Relaxed structures: R-3c AlF3(10-14) on Fm-3m RbBr(100)

3 cells of AlF3(10-14) on 4 of RbBr(100), with [20-2-1] along [001]; the film is strained by −1.0% and −4.7% in the plane and +1.4% along its normal. The learned potential PET-MAD placed the film on the substrate, for up to three pairs of terminations. DFT then relaxed up to 6 Å on each side of the interface, with the rest of the substrate held and the rest of the film rigid, and the same atoms of each slab alone.

The interface (48 Al, 24 Br, 144 F and 24 Rb atoms), relaxed in r2SCAN+rVV10:
240
Lattice="4.8483 4.8483 0 -9.6966 9.6966 0 0 0 53.76" pbc="T T F"
Rb -2.424 2.425 6.846
Rb 2.424 2.425 6.846
Br -0.001 4.847 6.846
Br 4.847 4.847 6.846
Rb -7.272 7.273 6.846
Rb -2.424 7.273 6.846
Br -4.849 9.696 6.846
Br -0.001 9.696 6.846
Br 2.419 2.424 10.268
Rb -4.837 4.857 10.261
Rb 0.011 4.857 10.261
Br -2.429 7.272 10.268
Br 2.419 7.273 10.268
Rb -9.685 9.705 10.261
Rb -4.837 9.705 10.261
Br -2.429 12.121 10.268
Br 0 0 13.7
Rb -2.424 2.424 13.7
Rb 2.424 2.424 13.7
Br -4.848 4.848 13.7
Br 0 4.848 13.7
Rb -7.272 7.272 13.7
Rb -2.424 7.272 13.7
Br -4.848 9.697 13.7
Rb 0 0 17.128
Br -2.424 2.424 17.128
Br 2.424 2.424 17.128
Rb -4.848 4.848 17.128
Rb 0 4.848 17.128
Br -7.272 7.272 17.128
Br -2.424 7.272 17.128
Rb -4.848 9.697 17.128
Rb 2.398 7.156 20.47
Br -4.821 9.641 20.547
Rb -7.224 12.043 20.518
Rb -2.366 12.031 20.505
Br -4.853 14.519 20.524
Br -0.027 4.736 20.617
Rb -2.477 7.178 20.648
Br 0.028 9.519 20.624
Br -7.077 7.097 23.771
Br -7.271 12.117 23.822
Rb -9.344 9.446 23.912
Br -2.409 6.895 24.03
Rb -0.138 4.498 24.094
Rb -4.768 9.668 24.105
Rb -0.119 9.465 24.222
Br 1.838 6.839 25.638
F 4.008 4.294 26.216
F -4.747 7.997 26.297
F -0.956 4.112 26.672
F -3.654 11.146 26.729
F -0.586 8.415 26.845
F -7.657 10.376 26.778
F -3.221 4.39 27.718
Al 0.702 7.648 27.664
F -0.138 6.055 27.845
F -0.116 1.095 27.93
Al 4.012 4.277 27.865
Al -1.591 5.059 27.902
F -6.547 7.441 27.887
Al -4.957 8.323 27.907
F -6.656 12.438 27.861
Al 1.551 1.758 27.951
F -3.31 9.084 28.002
Al -2.613 10.737 27.965
F 0.85 3.2 28.766
F -2.38 6.44 28.752
F 2.053 6.93 28.769
F -5.655 9.695 28.773
F -1.178 10.113 28.805
F -4.366 13.274 28.79
F 3.088 4.731 29.303
F -1.286 4.273 29.44
F -4.541 7.447 29.379
F -0.032 7.995 29.352
F -7.797 10.71 29.503
F -3.38 11.115 29.501
F 0.881 5.222 30.343
Al 2.46 6.097 30.304
Al -3.146 6.838 30.346
Al -0.724 9.266 30.337
F -0.75 2.013 30.355
Al 0.081 3.609 30.364
F -3.968 5.246 30.367
F -7.215 8.45 30.378
F -2.334 8.438 30.358
Al -6.402 10.065 30.396
F -5.616 11.696 30.38
Al -3.995 12.507 30.4
F 1.432 2.942 31.316
F -1.8 6.184 31.321
F 1.835 7.407 31.333
F -5.031 9.422 31.316
F -1.409 10.615 31.327
F -4.636 13.875 31.318
F -0.73 4.018 31.916
F 2.91 5.231 31.862
F -3.977 7.262 31.899
F -0.332 8.462 31.904
F -7.202 10.463 31.948
F -3.595 11.704 31.948
F 0.216 1.322 32.876
Al 1.821 2.14 32.881
F -3.016 4.555 32.876
Al 4.245 4.565 32.88
Al -1.412 5.372 32.881
F 0.191 6.195 32.875
F -6.249 7.787 32.876
Al 1.013 7.797 32.88
Al -4.644 8.604 32.881
F -3.041 9.428 32.875
Al -2.22 11.029 32.88
F -6.273 12.66 32.875
F 1.145 3.463 33.869
F -2.087 6.695 33.869
F 2.336 7.116 33.871
F -5.319 9.928 33.869
F -0.897 10.348 33.871
F -4.129 13.58 33.871
F -1.026 4.527 34.42
F 3.404 4.956 34.422
F -4.258 7.759 34.42
F 0.171 8.188 34.422
F -7.49 10.991 34.42
F -3.061 11.421 34.422
F -0.517 2.255 35.405
Al 0.304 3.857 35.409
F -3.749 5.487 35.405
F 1.124 5.463 35.406
Al 2.728 6.28 35.41
Al -2.928 7.089 35.409
F -6.981 8.719 35.405
F -2.108 8.695 35.406
Al -0.504 9.512 35.41
Al -6.16 10.321 35.409
F -5.341 11.927 35.406
Al -3.736 12.745 35.41
F 1.627 3.175 36.4
F -1.605 6.407 36.4
F 2.053 7.603 36.399
F -4.837 9.64 36.4
F -1.179 10.835 36.399
F -4.412 14.068 36.399
F 3.114 5.435 36.949
F -0.118 8.667 36.949
F -3.35 11.899 36.949
F -0.537 4.248 36.951
F -3.769 7.48 36.951
F -7.001 10.713 36.951
F 0.416 1.522 37.935
Al 2.02 2.34 37.94
F -2.817 4.754 37.935
Al 4.445 4.765 37.939
Al -1.212 5.572 37.94
F 0.391 6.395 37.934
F -6.049 7.987 37.935
Al 1.212 7.997 37.939
Al -4.444 8.804 37.94
F -2.841 9.627 37.934
Al -2.02 11.229 37.939
F -6.073 12.86 37.934
F -2.313 2.467 38.93
F 1.345 3.663 38.928
F -5.545 5.699 38.93
F -1.888 6.895 38.928
F -8.777 8.931 38.93
F -5.12 10.127 38.928
F -0.826 4.727 39.479
F 3.603 5.156 39.481
F -4.058 7.959 39.479
F 0.371 8.388 39.481
F -7.29 11.191 39.479
F -2.861 11.62 39.481
F -0.317 2.455 40.464
Al 0.504 4.057 40.468
F -3.549 5.687 40.464
F 1.323 5.662 40.465
Al 2.928 6.48 40.469
Al -2.728 7.289 40.468
F -6.781 8.919 40.464
F -1.909 8.894 40.465
Al -0.304 9.712 40.469
Al -5.96 10.521 40.468
F -5.141 12.127 40.465
Al -3.536 12.944 40.469
F -2.59 3.003 41.429
F 1.88 3.391 41.424
F -5.822 6.235 41.429
F -1.352 6.623 41.424
F -9.054 9.467 41.429
F -4.585 9.855 41.424
F -0.303 4.438 42.035
F 3.311 5.674 42.034
F -3.535 7.67 42.035
F 0.079 8.907 42.034
F -6.768 10.902 42.035
F -3.153 12.139 42.034
Al -0.175 0.186 42.989
F 0.66 1.79 42.967
Al 2.291 2.571 42.99
Al -3.407 3.418 42.989
F -2.572 5.022 42.967
Al -0.941 5.803 42.99
F 0.671 6.633 42.978
Al -6.64 6.65 42.989
F -5.804 8.254 42.967
Al -4.173 9.035 42.99
F -2.561 9.865 42.978
F -5.793 13.097 42.978
F -2.032 2.788 43.91
F 1.649 3.934 43.934
F -5.264 6.021 43.91
F -1.583 7.167 43.934
F -8.496 9.253 43.91
F -4.815 10.399 43.934
F -0.536 5.015 44.592
F 3.903 5.431 44.598
F -3.768 8.247 44.592
F 0.671 8.664 44.598
F -7 11.479 44.592
F -2.561 11.896 44.598
F -0.019 2.724 45.408
F 1.625 5.93 45.417
F -3.251 5.956 45.408
F -6.484 9.188 45.408
F -1.608 9.162 45.417
F -4.84 12.394 45.417
Al -1.671 1.997 45.453
Al 0.855 4.296 45.472
Al -4.903 5.229 45.453
Al -2.378 7.529 45.472
Al -8.135 8.462 45.453
Al -5.61 10.761 45.472
F -2.086 2.882 46.806
F -5.319 6.114 46.806
F -8.551 9.347 46.806
F 1.632 3.927 46.883
F -1.6 7.16 46.883
F -4.832 10.392 46.883

The strained slab of R-3c AlF3(10-14) alone (48 Al and 144 F atoms), relaxed in r2SCAN+rVV10:
192
Lattice="4.8483 4.8483 0 -9.6966 9.6966 0 0 0 33.6" pbc="T T F"
F -1.177 4.029 6.774
F 2.944 4.766 6.76
F -4.419 7.286 6.754
F -0.296 8.005 6.772
F -7.63 10.475 6.782
F -3.551 11.247 6.784
F -0.058 1.006 8.042
Al 1.594 1.732 8.048
F -3.292 4.243 8.03
Al 3.875 4.301 8.043
Al -1.642 4.975 8.045
F -0.086 5.887 8.039
F -6.526 7.479 8.043
Al 0.645 7.537 8.043
Al -4.877 8.21 8.042
F -3.323 9.126 8.04
Al -2.595 10.775 8.048
F -6.552 12.348 8.044
F 0.866 3.145 8.906
F -2.37 6.39 8.898
F 2.055 6.805 8.901
F -5.603 9.617 8.904
F -1.179 10.049 8.905
F -4.414 13.276 8.907
F -1.288 4.204 9.59
F 3.102 4.654 9.589
F -4.525 7.437 9.589
F -0.12 7.89 9.59
F -7.756 10.668 9.6
F -3.359 11.116 9.599
F -0.761 1.967 10.504
Al 0.087 3.56 10.506
F -3.989 5.199 10.504
F 0.868 5.186 10.509
Al 2.462 6.031 10.505
Al -3.146 6.795 10.502
F -7.218 8.429 10.513
F -2.363 8.421 10.509
Al -0.768 9.266 10.504
Al -6.377 10.026 10.507
F -5.595 11.653 10.509
Al -3.999 12.497 10.506
F 1.441 2.919 11.466
F -1.799 6.146 11.465
F 1.817 7.383 11.464
F -5.026 9.382 11.466
F -1.409 10.617 11.466
F -4.646 13.848 11.464
F -0.727 3.982 12.07
F 2.881 5.21 12.067
F -3.964 7.215 12.065
F -0.344 8.448 12.066
F -7.195 10.448 12.067
F -3.579 11.676 12.068
F 0.218 1.292 13.024
Al 1.822 2.11 13.028
F -3.015 4.525 13.024
Al 4.247 4.535 13.027
Al -1.41 5.342 13.028
F 0.193 6.165 13.023
F -6.247 7.757 13.024
Al 1.014 7.767 13.027
Al -4.642 8.574 13.028
F -3.039 9.398 13.023
Al -2.218 10.999 13.027
F -6.271 12.63 13.023
F 1.147 3.433 14.017
F -2.085 6.665 14.017
F 2.337 7.085 14.018
F -5.318 9.898 14.017
F -0.895 10.318 14.018
F -4.127 13.55 14.018
F -1.024 4.497 14.567
F 3.405 4.926 14.569
F -4.256 7.729 14.567
F 0.173 8.158 14.569
F -7.488 10.961 14.567
F -3.059 11.391 14.569
F -0.515 2.225 15.552
Al 0.306 3.827 15.557
F 1.126 5.433 15.553
F -3.747 5.457 15.552
Al 2.73 6.25 15.558
Al -2.926 7.059 15.557
F -6.979 8.689 15.552
F -2.107 8.665 15.553
Al -0.502 9.482 15.558
Al -6.158 10.291 15.557
F -5.339 11.897 15.553
Al -3.734 12.714 15.558
F 1.629 3.145 16.548
F -1.603 6.377 16.548
F 2.055 7.573 16.546
F -4.835 9.61 16.548
F -1.177 10.806 16.546
F -4.41 14.038 16.546
F -0.535 4.218 17.099
F 3.116 5.405 17.096
F -3.767 7.45 17.099
F -0.116 8.637 17.096
F -6.999 10.682 17.099
F -3.348 11.869 17.096
F 0.417 1.492 18.083
Al 2.022 2.31 18.087
F -2.815 4.724 18.083
Al 4.446 4.735 18.086
Al -1.21 5.542 18.087
F 0.393 6.365 18.082
F -6.047 7.957 18.083
Al 1.214 7.967 18.086
Al -4.442 8.774 18.087
F -2.839 9.597 18.082
Al -2.018 11.199 18.086
F -6.071 12.829 18.082
F -2.311 2.437 19.077
F 1.347 3.633 19.076
F -5.543 5.669 19.077
F -1.886 6.865 19.076
F -8.776 8.901 19.077
F -5.118 10.097 19.076
F -0.824 4.697 19.626
F 3.605 5.126 19.628
F -4.056 7.929 19.626
F 0.373 8.358 19.628
F -7.289 11.161 19.626
F -2.859 11.59 19.628
F -0.315 2.425 20.611
Al 0.506 4.027 20.616
F 1.325 5.632 20.612
F -3.547 5.657 20.611
Al 2.93 6.45 20.617
Al -2.726 7.259 20.616
F -6.78 8.889 20.611
F -1.907 8.864 20.612
Al -0.302 9.682 20.617
Al -5.958 10.491 20.616
F -5.139 12.097 20.612
Al -3.534 12.914 20.617
F -2.588 2.973 21.577
F 1.882 3.361 21.572
F -5.82 6.205 21.577
F -1.351 6.593 21.572
F -9.053 9.437 21.577
F -4.583 9.825 21.572
F -0.301 4.408 22.182
F 3.313 5.644 22.181
F -3.534 7.64 22.182
F 0.081 8.877 22.181
F -6.766 10.872 22.182
F -3.151 12.109 22.181
F 0.662 1.76 23.114
Al 2.293 2.541 23.138
F -2.57 4.992 23.114
Al 4.675 5.004 23.136
Al -0.939 5.773 23.138
F 0.673 6.603 23.126
F -5.802 8.224 23.114
Al 1.443 8.236 23.136
Al -4.171 9.005 23.138
F -2.559 9.835 23.126
Al -1.79 11.468 23.136
F -5.791 13.067 23.126
F -2.03 2.758 24.058
F 1.651 3.904 24.082
F -5.262 5.991 24.058
F -1.581 7.136 24.082
F -8.495 9.223 24.058
F -4.813 10.369 24.082
F -0.534 4.985 24.74
F 3.905 5.401 24.745
F -3.766 8.217 24.74
F 0.673 8.634 24.745
F -6.998 11.449 24.74
F -2.559 11.866 24.745
Al -1.669 1.967 25.6
F -0.017 2.694 25.555
Al 0.856 4.266 25.62
Al -4.901 5.199 25.6
F -3.25 5.926 25.555
F 1.626 5.9 25.564
Al -2.376 7.499 25.62
Al -8.133 8.432 25.6
F -1.606 9.132 25.564
F -6.482 9.158 25.555
Al -5.608 10.731 25.62
F -4.838 12.364 25.564
F -2.084 2.852 26.954
F 1.634 3.897 27.03
F -5.317 6.084 26.954
F -1.598 7.13 27.03
F -8.549 9.317 26.954
F -4.83 10.362 27.03
